Relaxed structures: P63mc BeO(11-20) on P42/mnm MnF2(100)

3 cells of BeO(11-20) on 4 of MnF2(100), with [1-100] along [010]; the film is strained by +3.8% and +0.5% in the plane and −0.8% along its normal. The learned potential PET-MAD placed the film on the substrate, for up to three pairs of terminations. DFT then relaxed up to 6 Å on each side of the interface, with the rest of the substrate held and the rest of the film rigid, and the same atoms of each slab alone.

The interface (72 Be, 64 F, 32 Mn and 72 O atoms), relaxed in r2SCAN+rVV10:
240
Lattice="0 4.8354 0 -13.1587 0 0 0 0 48" pbc="T T F"
F -9.869 1.47 6.567
F -6.579 1.47 6.567
F -3.29 1.47 6.567
F 0 1.47 6.567
Mn -11.514 2.418 7.515
Mn -8.224 2.418 7.515
Mn -4.934 2.418 7.515
Mn -1.645 2.418 7.515
F -9.869 3.366 8.463
F -6.579 3.366 8.463
F -3.29 3.366 8.463
F 0 3.366 8.463
F -11.514 0.948 8.985
F -8.224 0.948 8.985
F -4.934 0.948 8.985
F -1.645 0.948 8.985
Mn -9.869 0 9.933
Mn -6.579 0 9.933
Mn -3.29 0 9.933
Mn 0 0 9.933
F -11.514 3.887 10.881
F -8.224 3.887 10.881
F -4.934 3.887 10.881
F -1.645 3.887 10.881
F -9.869 1.47 11.402
F -6.579 1.47 11.402
F -3.29 1.47 11.402
F 0 1.47 11.402
Mn -11.514 2.418 12.351
Mn -8.224 2.418 12.351
Mn -4.934 2.418 12.351
Mn -1.645 2.418 12.351
F -9.869 3.366 13.299
F -6.579 3.366 13.299
F -3.29 3.366 13.299
F 0 3.366 13.299
F -11.514 0.948 13.82
F -8.224 0.948 13.82
F -4.934 0.948 13.82
F -1.645 0.948 13.82
Mn -9.869 0 14.768
Mn -6.579 0 14.768
Mn -3.29 0 14.768
Mn 0 0 14.768
F -11.514 3.887 15.716
F -8.224 3.887 15.716
F -4.934 3.887 15.716
F -1.645 3.887 15.716
F -9.869 1.47 16.238
F -6.579 1.47 16.238
F -3.29 1.47 16.238
F 0 1.47 16.238
Mn -11.514 2.418 17.186
Mn -8.224 2.418 17.186
Mn -4.934 2.418 17.186
Mn -1.645 2.418 17.186
F -9.869 3.366 18.134
F -6.579 3.366 18.134
F -3.29 3.366 18.134
F 0 3.366 18.134
F -11.514 0.948 18.656
F -8.224 0.948 18.656
F -4.934 0.948 18.656
F -1.645 0.948 18.656
Mn -9.869 0 19.604
Mn -6.579 0 19.604
Mn -3.29 0 19.604
Mn 0 0 19.604
F -11.527 3.907 20.553
F -8.223 3.9 20.585
F -4.932 3.903 20.57
F -1.628 3.898 20.566
F -13.149 1.524 20.998
F -6.592 1.551 21.031
F -9.835 1.471 21.065
F -3.304 1.464 21.078
Mn -11.475 2.372 21.931
Mn -1.656 2.351 21.958
Mn -8.199 2.45 22.106
Mn -4.961 2.479 22.075
F -9.954 3.428 22.911
F -3.192 3.42 22.906
F -13.136 3.231 23.064
F -6.589 3.407 23.146
F -5.077 1.036 23.446
F -11.666 0.906 23.506
F -1.362 0.899 23.53
F -8.225 1.016 23.54
Mn -6.558 0.124 24.517
Mn -10.286 4.637 24.549
Mn -2.703 4.559 24.542
Mn -13.037 2.019 24.677
F -11.067 2.706 25.311
F -1.972 2.721 25.287
F -8.547 4.261 25.438
F -4.541 4.411 25.413
O -11.139 0.365 26.572
O -2.4 0.39 26.587
Be -10.497 1.924 26.632
Be -8.334 0.374 26.725
O -6.726 0.424 26.668
Be -4.043 0.395 26.708
O -8.957 1.814 26.708
O -0.172 1.817 26.689
O -4.578 1.88 26.729
Be -1.828 1.898 26.662
Be -12.624 0.465 26.948
Be -6.067 1.801 26.93
Be -8.409 2.708 27.902
Be -12.757 2.75 27.949
O -11.121 2.761 27.937
Be -4.011 2.751 27.927
O -2.342 2.774 27.932
Be -10.547 4.334 27.906
Be -6.186 4.347 27.938
O -0.157 4.316 27.928
Be -1.85 4.364 27.88
O -6.739 2.779 27.959
O -8.923 4.306 27.974
O -4.541 4.332 27.99
Be -12.778 0.326 29.332
O -11.129 0.336 29.26
Be -8.395 0.318 29.296
O -6.729 0.346 29.294
Be -4.009 0.331 29.3
O -2.339 0.346 29.265
Be -10.567 1.938 29.28
O -8.924 1.913 29.311
Be -6.194 1.943 29.332
O -4.536 1.928 29.319
Be -1.82 1.945 29.277
O -0.148 1.92 29.286
Be -12.772 2.741 30.621
Be -8.395 2.743 30.617
Be -4.003 2.748 30.623
O -11.119 2.759 30.614
O -6.732 2.767 30.629
O -2.338 2.763 30.614
O -8.929 4.338 30.627
O -4.533 4.343 30.631
O -0.152 4.338 30.619
Be -10.579 4.354 30.61
Be -6.194 4.361 30.62
Be -1.82 4.359 30.606
O -11.117 0.343 31.95
O -6.731 0.343 31.95
O -2.344 0.343 31.95
Be -10.579 1.941 31.95
Be -6.193 1.941 31.95
Be -1.807 1.941 31.95
Be -12.772 0.328 31.95
Be -8.386 0.328 31.95
Be -4 0.328 31.95
O -8.923 1.925 31.95
O -4.537 1.925 31.95
O -0.151 1.925 31.95
Be -12.772 2.745 33.283
Be -8.386 2.745 33.283
Be -4 2.745 33.283
O -11.117 2.76 33.283
O -6.731 2.76 33.283
O -2.344 2.76 33.283
O -8.923 4.343 33.283
O -4.537 4.343 33.283
O -0.151 4.343 33.283
Be -10.579 4.359 33.283
Be -6.193 4.359 33.283
Be -1.807 4.359 33.283
Be -12.772 0.328 34.616
O -11.117 0.343 34.616
Be -8.386 0.328 34.616
O -6.731 0.343 34.616
Be -4 0.328 34.616
O -2.344 0.343 34.616
Be -10.579 1.941 34.616
O -8.923 1.925 34.616
Be -6.193 1.941 34.616
O -4.537 1.925 34.616
Be -1.807 1.941 34.616
O -0.151 1.925 34.616
Be -12.772 2.745 35.949
Be -8.386 2.745 35.949
Be -4 2.745 35.949
O -11.117 2.76 35.949
O -6.731 2.76 35.949
O -2.344 2.76 35.949
O -8.923 4.343 35.949
O -4.537 4.343 35.949
O -0.151 4.343 35.949
Be -10.579 4.359 35.949
Be -6.193 4.359 35.949
Be -1.807 4.359 35.949
Be -12.772 0.328 37.282
O -11.117 0.343 37.282
Be -8.386 0.328 37.282
O -6.731 0.343 37.282
Be -4 0.328 37.282
O -2.344 0.343 37.282
Be -10.579 1.941 37.282
O -8.923 1.925 37.282
Be -6.193 1.941 37.282
O -4.537 1.925 37.282
Be -1.807 1.941 37.282
O -0.151 1.925 37.282
Be -12.771 2.749 38.589
Be -8.385 2.749 38.589
Be -3.998 2.749 38.589
O -11.114 2.757 38.603
O -6.728 2.757 38.603
O -2.341 2.757 38.603
O -8.921 4.345 38.602
O -4.535 4.345 38.602
O -0.149 4.345 38.602
Be -10.579 4.355 38.589
Be -6.192 4.355 38.589
Be -1.806 4.355 38.589
Be -12.778 0.344 39.992
O -11.12 0.342 39.965
Be -8.392 0.344 39.992
O -6.733 0.342 39.965
Be -4.006 0.344 39.992
O -2.347 0.342 39.965
Be -10.585 1.923 39.993
O -8.926 1.923 39.964
Be -6.199 1.923 39.993
O -4.54 1.923 39.964
Be -1.813 1.923 39.993
O -0.154 1.923 39.964
Be -12.667 2.933 41.035
Be -8.281 2.933 41.035
Be -3.895 2.933 41.035
Be -10.475 4.172 41.04
Be -6.089 4.172 41.04
Be -1.702 4.172 41.04
O -11.161 2.801 41.214
O -6.775 2.801 41.214
O -2.388 2.801 41.214
O -8.967 4.302 41.213
O -4.581 4.302 41.213
O -0.195 4.302 41.213

The strained slab of P63mc BeO(11-20) alone (72 Be and 72 O atoms), relaxed in r2SCAN+rVV10:
144
Lattice="0 4.8354 0 -13.1587 0 0 0 0 28" pbc="T T F"
O -11.022 0.877 6.729
O -6.636 0.877 6.729
O -2.249 0.877 6.729
O -8.829 2.372 6.729
O -4.443 2.372 6.729
O -0.056 2.372 6.729
Be -12.529 1.004 6.899
Be -8.143 1.004 6.899
Be -3.757 1.004 6.899
Be -10.336 2.245 6.898
Be -5.95 2.245 6.899
Be -1.564 2.245 6.898
Be -12.643 3.252 7.944
Be -8.257 3.252 7.944
Be -3.871 3.253 7.944
Be -10.45 4.832 7.944
Be -6.064 4.832 7.944
Be -1.678 4.832 7.944
O -10.981 3.251 7.976
O -6.595 3.251 7.976
O -2.209 3.251 7.976
O -8.788 4.833 7.976
O -4.402 4.834 7.976
O -0.016 4.833 7.976
O -10.979 0.83 9.343
O -6.593 0.83 9.343
O -2.206 0.83 9.343
O -8.786 2.419 9.343
O -4.4 2.419 9.343
O -0.013 2.419 9.343
Be -12.639 0.82 9.356
Be -8.252 0.82 9.356
Be -3.866 0.82 9.356
Be -10.446 2.429 9.356
Be -6.059 2.429 9.356
Be -1.673 2.429 9.356
Be -10.447 0.014 10.664
Be -6.061 0.014 10.664
Be -1.675 0.014 10.664
Be -12.64 3.235 10.664
Be -8.255 3.235 10.664
Be -3.868 3.235 10.664
O -10.98 3.253 10.668
O -6.595 3.253 10.668
O -2.208 3.253 10.668
O -8.787 4.831 10.668
O -4.401 4.831 10.668
O -0.015 4.831 10.668
Be -12.637 0.818 11.998
O -10.981 0.833 11.998
Be -8.251 0.818 11.998
O -6.595 0.833 11.998
Be -3.864 0.818 11.998
O -2.209 0.833 11.998
Be -10.444 2.431 11.998
O -8.788 2.416 11.998
Be -6.057 2.431 11.998
O -4.402 2.416 11.998
Be -1.671 2.431 11.998
O -0.015 2.416 11.998
Be -10.444 0.014 13.331
Be -6.057 0.014 13.331
Be -1.671 0.014 13.331
Be -12.637 3.236 13.331
Be -8.251 3.236 13.331
Be -3.864 3.236 13.331
O -10.981 3.251 13.331
O -6.595 3.251 13.331
O -2.209 3.251 13.331
O -8.788 4.834 13.331
O -4.402 4.834 13.331
O -0.015 4.834 13.331
Be -12.637 0.818 14.664
O -10.981 0.833 14.664
Be -8.251 0.818 14.664
O -6.595 0.833 14.664
Be -3.864 0.818 14.664
O -2.209 0.833 14.664
Be -10.444 2.431 14.664
O -8.788 2.416 14.664
Be -6.057 2.431 14.664
O -4.402 2.416 14.664
Be -1.671 2.431 14.664
O -0.015 2.416 14.664
Be -10.444 0.014 15.997
Be -6.057 0.014 15.997
Be -1.671 0.014 15.997
Be -12.637 3.236 15.997
Be -8.251 3.236 15.997
Be -3.864 3.236 15.997
O -10.981 3.251 15.997
O -6.595 3.251 15.997
O -2.209 3.251 15.997
O -8.788 4.834 15.997
O -4.402 4.834 15.997
O -0.015 4.834 15.997
Be -12.637 0.818 17.331
O -10.981 0.833 17.33
Be -8.251 0.818 17.331
O -6.595 0.833 17.33
Be -3.864 0.818 17.331
O -2.209 0.833 17.33
Be -10.444 2.431 17.33
O -8.788 2.416 17.33
Be -6.057 2.431 17.33
O -4.402 2.416 17.33
Be -1.671 2.431 17.33
O -0.015 2.416 17.33
Be -10.443 0.01 18.637
Be -6.057 0.01 18.637
Be -1.671 0.01 18.637
Be -12.636 3.239 18.637
Be -8.249 3.239 18.637
Be -3.863 3.239 18.637
O -8.786 0 18.65
O -4.4 0 18.65
O -0.014 0 18.65
O -10.978 3.247 18.651
O -6.592 3.247 18.651
O -2.206 3.247 18.651
Be -12.643 0.834 20.04
O -10.984 0.833 20.013
Be -8.257 0.834 20.04
O -6.598 0.833 20.013
Be -3.871 0.834 20.04
O -2.212 0.833 20.013
Be -10.45 2.413 20.041
O -8.791 2.414 20.012
Be -6.064 2.413 20.041
O -4.405 2.414 20.012
Be -1.678 2.413 20.041
O -0.018 2.414 20.012
Be -12.532 3.424 21.083
Be -8.146 3.424 21.083
Be -3.759 3.424 21.083
Be -10.339 4.662 21.088
Be -5.953 4.662 21.088
Be -1.567 4.662 21.088
O -11.025 3.292 21.262
O -6.639 3.292 21.262
O -2.253 3.292 21.262
O -8.832 4.793 21.261
O -4.446 4.793 21.261
O -0.06 4.793 21.261
